Computed properties of PbCuTiH6 (F-43m)

This crystal was built from SrCuTiH6 (F-43m; itself a randomly generated crystal) by replacing Sr by Pb.

Method
The geometry is from PBEsol (GPAW, 550 eV cutoff) under symmetry constraints. Values from the machine-learned potential PET-OMat-S follow a separate relaxation.

Computing times, on virtual CPUs of a shared Intel Xeon server
Method | k-points | One run
PBEsol (GPAW) | 8×8×8 | 1.7 min on 2 CPUs
r2SCAN (VASP) | 8×8×8 | not given
PET-OMat-S | n/a | under 1 s on 1 CPU
One run is the wall time to compute the 9-atom cell from scratch, at fixed geometry with those k-points, plus any analysis of its bands, orbitals and charges, which differs between methods.

The density of states is a broadened average over interpolated bands, and can be 20% or more from the value at the Fermi level itself. Bulk PbCuTiH6 was computed with parallel spins. At its relaxed geometry under PBEsol, one antiparallel start ends within 15 meV per magnetic atom, so the true order is left open.

Structure
The crystal is cubic (F-43m). Its primitive cell in extended XYZ format, in Å:
9
Lattice="0 3.6223 3.6223 3.6223 0 3.6223 3.6223 3.6223 0" pbc="T T T"
H 5.433 3.695 5.433
H 5.433 5.433 7.172
H 7.172 5.433 5.433
H 5.433 5.433 3.695
H 3.695 5.433 5.433
H 5.433 7.172 5.433
Ti 1.811 1.811 1.811
Cu 5.433 5.433 5.433
Pb 3.622 3.622 3.622

Properties
Formation energy (eV/atom): PBEsol gives 0.223, PET-OMat-S gives 0.226
Spin moment per atom (μB): PBEsol gives 0.07
Volume per atom (Å³): PBEsol gives 10.56, PET-OMat-S gives 11.06
Bulk modulus (GPa): PET-OMat-S gives 61
Density of states at E_F (states/eV per atom): PBEsol gives 0.43

It has no band gap in PBEsol, and the states at the Fermi level are mainly Ti d.

Stability
At 0 K, PET-OMat-S finds no imaginary vibration in a supercell of 72 atoms. In PBEsol it is unstable against its elements.